Relaxed structures: I4/mcm Ta2Ni(101) on P-4m2 InGaAs2(100) [zincblende (110)]

4 cells of Ta2Ni(101) on 4 of InGaAs2(100), with [1-3-1] along [021]; the film is strained by +3.9% and −2.4% in the plane and −0.3% along its normal. The learned potential PET-MAD placed the film on the substrate, for up to three pairs of terminations. DFT then relaxed up to 6 Å on each side of the interface, with the rest of the substrate held and the rest of the film rigid, and the same atoms of each slab alone.

The interface (48 As, 24 Ga, 24 In, 28 Ni and 56 Ta atoms), relaxed in r2SCAN+rVV10:
180
Lattice="8.2574 5.929 0 -8.2574 5.929 0 0 0 50.4" pbc="T T F"
As -2.07 4.101 7.192
As 2.058 4.101 7.192
As -2.07 10.031 7.192
As 2.058 10.031 7.192
In -4.135 5.509 7.83
In -0.006 5.509 7.83
In 4.123 5.509 7.83
In -0.006 11.438 7.83
As 0 1.605 9.438
Ga -2.063 2.978 9.392
Ga 2.066 2.978 9.392
As -4.128 7.534 9.438
As 0 7.534 9.438
As 4.129 7.534 9.438
Ga -2.063 8.907 9.392
Ga 2.066 8.907 9.392
As -2.064 4.307 11.507
As 2.065 4.307 11.507
In -4.128 5.923 11.53
In 0.001 5.923 11.53
In 4.13 5.923 11.53
As -2.064 10.236 11.507
As 2.065 10.236 11.507
In 0.001 11.852 11.53
As 0 1.602 13.579
Ga -2.064 2.965 13.579
Ga 2.064 2.965 13.579
As -4.129 7.531 13.579
As 0 7.531 13.579
As 4.129 7.531 13.579
Ga -2.064 8.893 13.579
Ga 2.064 8.893 13.579
In 0 0 15.644
As -2.064 4.327 15.644
As 2.064 4.327 15.644
In -4.129 5.929 15.644
In 0 5.929 15.644
In 4.129 5.929 15.644
As -2.064 10.256 15.644
As 2.064 10.256 15.644
As 0 1.602 17.708
Ga -2.064 2.965 17.708
Ga 2.064 2.965 17.708
As -4.129 7.531 17.708
As 0 7.531 17.708
As 4.129 7.531 17.708
Ga -2.064 8.893 17.708
Ga 2.064 8.893 17.708
In 0 0 19.773
As -2.064 4.327 19.773
As 2.064 4.327 19.773
In -4.129 5.929 19.773
In 0 5.929 19.773
In 4.129 5.929 19.773
As -2.064 10.256 19.773
As 2.064 10.256 19.773
As 0 1.602 21.837
Ga -2.064 2.965 21.837
Ga 2.064 2.965 21.837
As -4.129 7.531 21.837
As 0 7.531 21.837
As 4.129 7.531 21.837
Ga -2.064 8.893 21.837
Ga 2.064 8.893 21.837
In 0 0 23.901
As -2.064 4.327 23.901
As 2.064 4.327 23.901
In -4.129 5.929 23.901
In 0 5.929 23.901
In 4.129 5.929 23.901
As -2.064 10.256 23.901
As 2.064 10.256 23.901
As -0.003 1.598 25.918
Ga 2.032 2.924 25.867
Ga -2.061 8.803 25.851
Ga -2.058 2.956 25.974
As -4.164 7.529 25.964
As -0.017 7.497 26.042
As 4.09 7.581 26.03
Ga 1.992 8.938 26.08
As 1.851 4.527 27.673
As -2.028 10.35 27.707
In -4.175 5.677 27.795
In -8.129 5.895 27.927
As -1.955 4.351 27.972
In 4.073 5.852 28.003
In -0.129 6.271 28.402
As 2.025 10.109 28.366
Ga 1.229 3.711 29.805
Ga -2.166 9.307 29.831
As -0.616 1.66 29.875
As -3.213 7.03 29.883
Ga -2.253 3.82 30.426
Ga 0.31 8.109 30.585
As 4.158 5.322 30.732
As -6.082 6.74 30.751
Ta 1.846 10.174 31.262
Ta 3.656 2.785 31.486
Ta -0.42 5.7 31.478
Ta 5.683 7.23 31.524
Ni -0.003 0.295 31.701
Ni -4.176 3.284 31.744
Ni 2.058 4.802 31.741
Ni -1.919 7.824 31.702
Ta -3.734 5.808 32.131
Ta 0.373 2.842 32.163
Ta 2.43 7.273 32.186
Ta -1.697 10.315 32.303
Ta -1.996 3.806 33.296
Ta -6.138 6.756 33.407
Ta 0.069 8.248 33.381
Ta 4.162 5.292 33.463
Ni -1.672 6.344 33.631
Ni 0.44 10.746 33.595
Ni 2.453 3.347 33.659
Ni 4.525 7.804 33.668
Ta -1.226 0.928 33.994
Ta -5.378 3.892 33.966
Ta 0.838 5.396 33.971
Ta -3.301 8.354 33.955
Ta 0.356 2.855 35.206
Ta -3.772 5.804 35.196
Ta 2.418 7.298 35.211
Ta -1.688 10.262 35.219
Ni -1.272 4.895 35.528
Ni 4.924 6.393 35.586
Ni -5.391 7.859 35.566
Ni 0.795 9.341 35.554
Ta -2.995 2.978 35.903
Ta -7.137 5.915 35.932
Ta -0.934 7.396 35.928
Ta 3.178 4.428 35.959
Ta -1.242 0.98 37.106
Ta -5.371 3.945 37.106
Ta 0.822 5.427 37.106
Ta -3.307 8.391 37.106
Ni -0.898 3.495 37.458
Ni 5.295 4.977 37.458
Ni -5.027 6.459 37.458
Ni 1.166 7.942 37.458
Ta 1.613 2.557 37.794
Ta -2.516 5.521 37.794
Ta 3.677 7.003 37.794
Ta -0.452 9.968 37.794
Ta -3.004 2.995 38.988
Ta 3.189 4.478 38.988
Ta -7.133 5.96 38.988
Ta -0.94 7.442 38.988
Ni -0.511 2.053 39.339
Ni -4.64 5.017 39.339
Ni 1.553 6.499 39.339
Ni -2.575 9.464 39.339
Ta -0.195 4.57 39.687
Ta 5.998 6.052 39.687
Ta -4.324 7.535 39.687
Ta 1.869 9.017 39.687
Ta 1.586 2.591 40.865
Ta -2.542 5.556 40.865
Ta 3.65 7.038 40.865
Ta -0.478 10.002 40.865
Ni -0.138 0.623 41.204
Ni -4.266 3.588 41.204
Ni 1.927 5.07 41.204
Ni -2.202 8.034 41.204
Ta -1.758 2.638 41.566
Ta 4.435 4.12 41.566
Ta -5.887 5.602 41.566
Ta 0.306 7.085 41.566
Ta -0.226 4.559 42.653
Ta 5.967 6.041 42.653
Ta -4.354 7.523 42.653
Ta 1.839 9.005 42.653
Ni 2.241 3.554 43.094
Ni -1.888 6.519 43.094
Ni 4.305 8.001 43.094
Ni 0.177 10.965 43.094
Ta 0.673 1.593 43.25
Ta -3.456 4.557 43.25
Ta 2.737 6.039 43.25
Ta -1.392 9.004 43.25

The strained slab of I4/mcm Ta2Ni(101) alone (28 Ni and 56 Ta atoms), relaxed in r2SCAN+rVV10:
84
Lattice="8.2574 5.929 0 -8.2574 5.929 0 0 0 25.6" pbc="T T F"
Ta 3.636 2.855 6.975
Ta -0.494 5.819 6.975
Ta 5.698 7.301 6.975
Ta 1.572 10.266 6.975
Ni -0.137 0.304 7.083
Ni -4.266 3.269 7.083
Ni 1.928 4.751 7.083
Ni -2.201 7.716 7.083
Ta 0.28 2.788 7.599
Ta -3.849 5.752 7.599
Ta 2.344 7.234 7.599
Ta -1.784 10.199 7.599
Ta -2.038 3.767 8.668
Ta 4.155 5.249 8.667
Ta -6.167 6.731 8.667
Ta 0.027 8.213 8.668
Ni 2.401 3.325 9.005
Ni -1.728 6.289 9.005
Ni 4.465 7.772 9.005
Ni 0.337 10.736 9.005
Ta 0.784 5.355 9.346
Ta 6.977 6.838 9.346
Ta -3.344 8.32 9.346
Ta 2.849 9.802 9.346
Ta 0.309 2.819 10.563
Ta -3.82 5.783 10.563
Ta 2.373 7.265 10.563
Ta -1.755 10.23 10.563
Ni -1.318 4.869 10.903
Ni 4.875 6.351 10.903
Ni -5.446 7.833 10.903
Ni 0.747 9.316 10.903
Ta -3.023 2.924 11.262
Ta 3.17 4.406 11.262
Ta -7.152 5.888 11.262
Ta -0.959 7.371 11.262
Ta -1.277 0.937 12.446
Ta -5.405 3.902 12.446
Ta 0.788 5.384 12.446
Ta -3.341 8.349 12.446
Ni -0.933 3.452 12.799
Ni 5.26 4.934 12.799
Ni -5.061 6.417 12.799
Ni 1.132 7.899 12.799
Ta 1.578 2.514 13.134
Ta -2.55 5.479 13.134
Ta 3.643 6.961 13.134
Ta -0.486 9.925 13.134
Ta -3.039 2.953 14.329
Ta 3.154 4.435 14.329
Ta -7.167 5.917 14.329
Ta -0.974 7.399 14.329
Ni -0.545 2.01 14.68
Ni -4.674 4.974 14.68
Ni 1.519 6.457 14.68
Ni -2.61 9.421 14.68
Ta -0.229 4.527 15.028
Ta 5.964 6.01 15.028
Ta -4.358 7.492 15.028
Ta 1.835 8.974 15.028
Ta 1.552 2.549 16.205
Ta -2.577 5.513 16.205
Ta 3.616 6.995 16.205
Ta -0.512 9.96 16.205
Ni -0.172 0.581 16.544
Ni -4.301 3.545 16.544
Ni 1.892 5.027 16.544
Ni -2.236 7.992 16.544
Ta -1.792 2.595 16.906
Ta 4.401 4.077 16.906
Ta -5.921 5.56 16.906
Ta 0.272 7.042 16.906
Ta -0.26 4.516 17.994
Ta 5.933 5.998 17.994
Ta -4.389 7.481 17.994
Ta 1.804 8.963 17.994
Ni 2.206 3.511 18.434
Ni -1.922 6.476 18.434
Ni 4.271 7.958 18.434
Ni 0.142 10.923 18.434
Ta 0.638 1.55 18.59
Ta -3.49 4.515 18.59
Ta 2.703 5.997 18.59
Ta -1.426 8.961 18.59

The interface (48 As, 24 Ga, 24 In, 28 Ni and 56 Ta atoms), relaxed in r2SCAN+rVV10:
180
Lattice="8.2574 5.929 0 -8.2574 5.929 0 0 0 50.4" pbc="T T F"
As -2.07 4.101 7.058
As 2.058 4.101 7.058
As -2.07 10.031 7.058
As 2.058 10.031 7.058
In -4.135 5.509 7.696
In -0.006 5.509 7.696
In 4.123 5.509 7.696
In -0.006 11.438 7.696
As 0 1.605 9.304
Ga -2.063 2.978 9.257
Ga 2.066 2.978 9.257
As -4.128 7.534 9.304
As 0 7.534 9.304
As 4.129 7.534 9.304
Ga -2.063 8.907 9.257
Ga 2.066 8.907 9.257
As -2.064 4.307 11.373
As 2.065 4.307 11.373
In -4.128 5.923 11.396
In 0.001 5.923 11.396
In 4.13 5.923 11.396
As -2.064 10.236 11.373
As 2.065 10.236 11.373
In 0.001 11.852 11.396
As 0 1.602 13.445
Ga -2.064 2.965 13.445
Ga 2.064 2.965 13.445
As -4.129 7.531 13.445
As 0 7.531 13.445
As 4.129 7.531 13.445
Ga -2.064 8.893 13.445
Ga 2.064 8.893 13.445
In 0 0 15.51
As -2.064 4.327 15.51
As 2.064 4.327 15.51
In -4.129 5.929 15.51
In 0 5.929 15.51
In 4.129 5.929 15.51
As -2.064 10.256 15.51
As 2.064 10.256 15.51
As 0 1.602 17.574
Ga -2.064 2.965 17.574
Ga 2.064 2.965 17.574
As -4.129 7.531 17.574
As 0 7.531 17.574
As 4.129 7.531 17.574
Ga -2.064 8.893 17.574
Ga 2.064 8.893 17.574
In 0 0 19.638
As -2.064 4.327 19.638
As 2.064 4.327 19.638
In -4.129 5.929 19.638
In 0 5.929 19.638
In 4.129 5.929 19.638
As -2.064 10.256 19.638
As 2.064 10.256 19.638
As 0 1.602 21.703
Ga -2.064 2.965 21.703
Ga 2.064 2.965 21.703
As -4.129 7.531 21.703
As 0 7.531 21.703
As 4.129 7.531 21.703
Ga -2.064 8.893 21.703
Ga 2.064 8.893 21.703
In 0 0 23.767
As -2.064 4.327 23.767
As 2.064 4.327 23.767
In -4.129 5.929 23.767
In 0 5.929 23.767
In 4.129 5.929 23.767
As -2.064 10.256 23.767
As 2.064 10.256 23.767
As 0.01 1.599 25.767
Ga 2.13 2.891 25.765
Ga -2.011 2.982 25.831
As -0.029 7.639 25.796
As 4.16 7.56 25.817
Ga 2.088 8.883 25.788
As -4.095 7.464 25.919
Ga -2.104 8.993 25.921
In -0.012 5.885 27.656
As 1.981 4.232 27.8
In 0.093 0.195 27.934
In -4.145 5.702 27.901
As 1.936 10.121 27.937
As -1.978 4.214 27.96
As 5.856 4.255 28.121
In 4.141 6.401 28.167
Ga 0.592 2.667 29.233
Ga 7.085 5.215 30.141
As -2.304 1.768 30.229
Ga 2.942 4.863 30.16
As -2.984 6.331 30.242
As 0.767 6.65 30.21
As -5.234 8.053 30.227
Ga 1.077 9.413 30.176
Ta -1.086 4.396 30.636
Ta -2.831 9.06 30.672
Ta -6.934 6.204 30.761
Ta 3.332 7.577 30.761
Ta 4.933 5.655 31.932
Ta 0.756 2.755 31.977
Ta -5.357 4.215 32.028
Ta -1.265 7.151 31.961
Ni -0.885 0.716 32.132
Ni 3.273 3.601 32.159
Ni -2.944 5.088 32.233
Ni 1.189 8.056 32.168
Ta 1.537 5.499 32.507
Ta -0.501 9.999 32.452
Ta -2.612 2.652 32.613
Ta -4.607 7.015 32.553
Ta -0.832 4.625 33.725
Ta -7.066 6.088 33.689
Ta 3.253 7.537 33.684
Ta -2.882 9.044 33.7
Ni -0.501 2.09 34.097
Ni 3.647 5.029 34.074
Ni -2.534 6.533 34.111
Ni 1.558 9.483 34.089
Ta 6.165 5.989 34.439
Ta -0.02 7.452 34.435
Ta 2.056 3.014 34.453
Ta -4.184 4.495 34.488
Ta 1.555 5.529 35.633
Ta -4.639 7.013 35.639
Ta -0.531 9.982 35.624
Ta -2.587 2.57 35.661
Ni -0.084 3.501 35.969
Ni -6.3 4.983 35.964
Ni 4.037 6.461 35.958
Ni -2.145 7.951 35.976
Ta 0.247 0.972 36.331
Ta 4.375 3.937 36.331
Ta -1.818 5.419 36.331
Ta 2.311 8.384 36.331
Ta 2.019 2.957 37.521
Ta -4.174 4.439 37.521
Ta 6.148 5.921 37.521
Ta -0.045 7.404 37.521
Ni 0.299 4.889 37.873
Ni -5.895 6.371 37.873
Ni 4.427 7.853 37.873
Ni -1.766 9.335 37.873
Ta -1.319 2.862 38.209
Ta 2.809 5.827 38.209
Ta -3.384 7.309 38.209
Ta 0.745 10.274 38.209
Ta 0.235 0.938 39.403
Ta 4.363 3.902 39.403
Ta -1.83 5.385 39.403
Ta 2.299 8.349 39.403
Ni -3.433 3.37 39.76
Ni 0.696 6.335 39.76
Ni -5.497 7.817 39.76
Ni -1.368 10.781 39.76
Ta 1.03 3.825 40.083
Ta -5.163 5.307 40.083
Ta 5.158 6.789 40.083
Ta -1.035 8.271 40.083
Ta -1.348 2.907 41.368
Ta 2.781 5.872 41.368
Ta -3.412 7.354 41.368
Ta 0.717 10.318 41.368
Ni 3.137 3.295 41.678
Ni -3.056 4.777 41.678
Ni 7.266 6.259 41.678
Ni 1.073 7.741 41.678
Ta 1.456 1.284 41.891
Ta 5.585 4.249 41.891
Ta -0.608 5.731 41.891
Ta 3.521 8.695 41.891
Ta 1.092 3.876 42.919
Ta -5.101 5.358 42.919
Ta 5.221 6.84 42.919
Ta -0.972 8.322 42.919
Ni -0.451 1.922 43.417
Ni 3.677 4.886 43.417
Ni -2.516 6.368 43.417
Ni 1.613 9.333 43.417

The strained slab of I4/mcm Ta2Ni(101) alone (28 Ni and 56 Ta atoms), relaxed in r2SCAN+rVV10:
84
Lattice="8.2574 5.929 0 -8.2574 5.929 0 0 0 25.6" pbc="T T F"
Ta -0.788 4.697 6.581
Ta -6.981 6.18 6.58
Ta 3.341 7.662 6.58
Ta -2.852 9.144 6.58
Ta 0.903 2.797 7.537
Ta -5.291 4.279 7.537
Ta 5.032 5.762 7.537
Ta -1.162 7.244 7.537
Ni -0.821 0.748 7.733
Ni 3.308 3.713 7.732
Ni -2.886 5.195 7.733
Ni 1.243 8.159 7.733
Ta -2.537 2.664 8.009
Ta 1.591 5.629 8.009
Ta -4.602 7.111 8.009
Ta -0.473 10.076 8.009
Ta -0.764 4.653 9.32
Ta -6.957 6.135 9.32
Ta 3.365 7.617 9.32
Ta -2.828 9.1 9.32
Ni -0.448 2.147 9.649
Ni 3.681 5.111 9.649
Ni -2.512 6.593 9.649
Ni 1.617 9.558 9.649
Ta 2.068 3.098 10.039
Ta -4.125 4.58 10.039
Ta 6.196 6.062 10.039
Ta 0.003 7.545 10.039
Ta -2.524 2.655 11.203
Ta 1.604 5.619 11.203
Ta -4.589 7.102 11.203
Ta -0.46 10.066 11.203
Ni -0.041 3.577 11.552
Ni -6.234 5.059 11.552
Ni 4.088 6.542 11.552
Ni -2.105 8.024 11.552
Ta 0.293 1.063 11.91
Ta 4.422 4.027 11.91
Ta -1.771 5.51 11.91
Ta 2.358 8.474 11.91
Ta 2.066 3.047 13.1
Ta -4.128 4.53 13.1
Ta 6.194 6.012 13.1
Ta 0.001 7.494 13.1
Ni 0.345 4.979 13.452
Ni -5.848 6.462 13.452
Ni 4.474 7.944 13.452
Ni -1.719 9.426 13.452
Ta -1.273 2.953 13.787
Ta 2.856 5.918 13.787
Ta -3.337 7.4 13.787
Ta 0.792 10.364 13.787
Ta 0.281 1.028 14.982
Ta 4.41 3.993 14.982
Ta -1.783 5.475 14.982
Ta 2.346 8.44 14.982
Ni -3.386 3.461 15.339
Ni 0.743 6.425 15.339
Ni -5.45 7.907 15.339
Ni -1.322 10.872 15.339
Ta 1.076 3.915 15.662
Ta -5.117 5.397 15.662
Ta 5.205 6.88 15.662
Ta -0.988 8.362 15.662
Ta -1.301 2.998 16.946
Ta 2.828 5.962 16.946
Ta -3.365 7.444 16.946
Ta 0.763 10.409 16.946
Ni 3.184 3.385 17.257
Ni -3.01 4.867 17.257
Ni 7.312 6.35 17.257
Ni 1.119 7.832 17.257
Ta 1.503 1.375 17.47
Ta 5.632 4.339 17.47
Ta -0.561 5.822 17.47
Ta 3.567 8.786 17.47
Ta 1.139 3.966 18.497
Ta -5.054 5.448 18.497
Ta 5.267 6.931 18.497
Ta -0.926 8.413 18.497
Ni -0.405 2.012 18.995
Ni 3.724 4.977 18.995
Ni -2.469 6.459 18.995
Ni 1.66 9.424 18.995

The interface (48 As, 24 Ga, 24 In, 28 Ni and 56 Ta atoms), relaxed in r2SCAN+rVV10:
180
Lattice="8.2574 5.929 0 -8.2574 5.929 0 0 0 50.4" pbc="T T F"
As -0.004 1.472 7.061
As -4.132 7.401 7.061
As -0.004 7.401 7.061
As 4.125 7.401 7.061
Ga -2.068 2.571 7.83
Ga 2.061 2.571 7.83
Ga -2.068 8.5 7.83
Ga 2.061 8.5 7.83
In 0.001 0.029 9.296
In -4.128 5.958 9.296
In 0.001 5.958 9.296
In 4.13 5.958 9.296
As -2.065 4.346 9.49
As 2.063 4.346 9.49
As -2.065 10.274 9.49
As 2.063 10.274 9.49
As 0.002 1.565 11.466
Ga -2.063 2.944 11.532
Ga 2.066 2.944 11.532
As -4.127 7.494 11.466
As 0.002 7.494 11.466
As 4.131 7.494 11.466
Ga -2.063 8.873 11.532
Ga 2.066 8.873 11.532
In 0 0 13.567
As -2.064 4.327 13.567
As 2.064 4.327 13.567
In -4.129 5.929 13.567
In 0 5.929 13.567
In 4.129 5.929 13.567
As -2.064 10.256 13.567
As 2.064 10.256 13.567
As 0 1.602 15.632
Ga -2.064 2.965 15.632
Ga 2.064 2.965 15.632
As -4.129 7.531 15.632
As 0 7.531 15.632
As 4.129 7.531 15.632
Ga -2.064 8.893 15.632
Ga 2.064 8.893 15.632
In 0 0 17.696
As -2.064 4.327 17.696
As 2.064 4.327 17.696
In -4.129 5.929 17.696
In 0 5.929 17.696
In 4.129 5.929 17.696
As -2.064 10.256 17.696
As 2.064 10.256 17.696
As 0 1.602 19.76
Ga -2.064 2.965 19.76
Ga 2.064 2.965 19.76
As -4.129 7.531 19.76
As 0 7.531 19.76
As 4.129 7.531 19.76
Ga -2.064 8.893 19.76
Ga 2.064 8.893 19.76
In 0 0 21.825
As -2.064 4.327 21.825
As 2.064 4.327 21.825
In -4.129 5.929 21.825
In 0 5.929 21.825
In 4.129 5.929 21.825
As -2.064 10.256 21.825
As 2.064 10.256 21.825
As 0 1.602 23.889
Ga -2.064 2.965 23.889
Ga 2.064 2.965 23.889
As -4.129 7.531 23.889
As 0 7.531 23.889
As 4.129 7.531 23.889
Ga -2.064 8.893 23.889
Ga 2.064 8.893 23.889
As -6.226 4.575 25.721
As -2.038 4.422 25.871
In 0.109 5.859 25.922
In 4.036 5.871 25.916
As -2.137 10.25 25.918
In 8.133 5.99 26.003
As 2.071 4.153 26.096
In -4.095 6.029 26.059
As 4.18 7.872 27.615
Ga 2.015 9.091 27.628
As 0.063 7.622 27.84
Ga -2.133 8.726 27.836
Ga -1.835 3.091 27.901
As -0.107 1.414 28.237
Ga 2.079 2.702 28.259
As -4.078 7.24 28.428
In 3.445 6.908 29.808
As -1.153 4.531 29.93
As -2.142 9.815 30.025
As 1.721 10.052 29.951
In -3.84 4.999 30.338
In 6.657 6.524 30.422
In 0.201 7.493 30.427
As 2.327 3.517 30.674
Ta -4.412 7.526 31.601
Ta -0.154 10.279 31.685
Ta -2.407 2.995 31.772
Ni 0.228 3.826 31.806
Ni -5.945 5.471 31.79
Ta 1.959 5.818 31.893
Ni -1.856 8.28 31.853
Ni 4.47 6.798 32.051
Ta 4.653 4.319 32.156
Ta 2.684 8.771 32.217
Ta -1.459 5.813 32.339
Ta 0.651 1.375 32.369
Ta 0.339 7.833 33.447
Ta 2.375 3.36 33.546
Ta -3.846 4.869 33.465
Ta 6.529 6.311 33.519
Ni -5.522 6.782 33.783
Ni -1.431 9.745 33.78
Ni 0.617 5.275 33.852
Ni 4.762 8.269 33.868
Ta -0.968 3.259 34.134
Ta -3.038 7.728 34.1
Ta 1.132 10.683 34.112
Ta 3.19 6.224 34.255
Ta 0.638 1.351 35.368
Ta 4.774 4.295 35.382
Ta -1.474 5.808 35.369
Ta 2.677 8.775 35.366
Ni 3.13 2.258 35.708
Ni -3.065 3.759 35.708
Ni 7.277 5.231 35.702
Ni 1.045 6.729 35.7
Ta -0.652 8.662 36.045
Ta 1.411 4.214 36.086
Ta -4.782 5.682 36.062
Ta 5.544 7.166 36.081
Ta -0.96 3.223 37.256
Ta 3.169 6.188 37.256
Ta -3.024 7.67 37.256
Ta 1.105 10.634 37.256
Ni -0.616 0.708 37.609
Ni 3.513 3.673 37.609
Ni -2.68 5.155 37.609
Ni 1.449 8.12 37.609
Ta 1.895 1.647 37.944
Ta -4.298 3.129 37.944
Ta 6.024 4.611 37.944
Ta -0.169 6.093 37.944
Ta 1.407 4.172 39.138
Ta -4.786 5.655 39.138
Ta 5.536 7.137 39.138
Ta -0.658 8.619 39.138
Ni -0.229 2.151 39.489
Ni 3.9 5.115 39.489
Ni -2.293 6.598 39.489
Ni 1.836 9.562 39.489
Ta -1.977 4.08 39.838
Ta 2.152 7.044 39.838
Ta -4.041 8.527 39.838
Ta 0.088 11.491 39.838
Ta 1.869 1.612 41.015
Ta 5.997 4.577 41.015
Ta -0.196 6.059 41.015
Ta 3.933 9.023 41.015
Ni 0.145 3.58 41.354
Ni -6.048 5.062 41.354
Ni 4.273 6.544 41.354
Ni -1.92 8.027 41.354
Ta -1.475 1.565 41.716
Ta 2.653 4.53 41.716
Ta -3.54 6.012 41.716
Ta 0.589 8.977 41.716
Ta -2.008 4.091 42.803
Ta 2.121 7.056 42.803
Ta -4.072 8.538 42.803
Ta 0.057 11.503 42.803
Ni 0.459 5.096 43.244
Ni -5.734 6.578 43.244
Ni 4.588 8.06 43.244
Ni -1.605 9.543 43.244
Ta 0.955 2.611 43.4
Ta -5.238 4.093 43.4
Ta 5.084 5.575 43.4
Ta -1.109 7.057 43.4
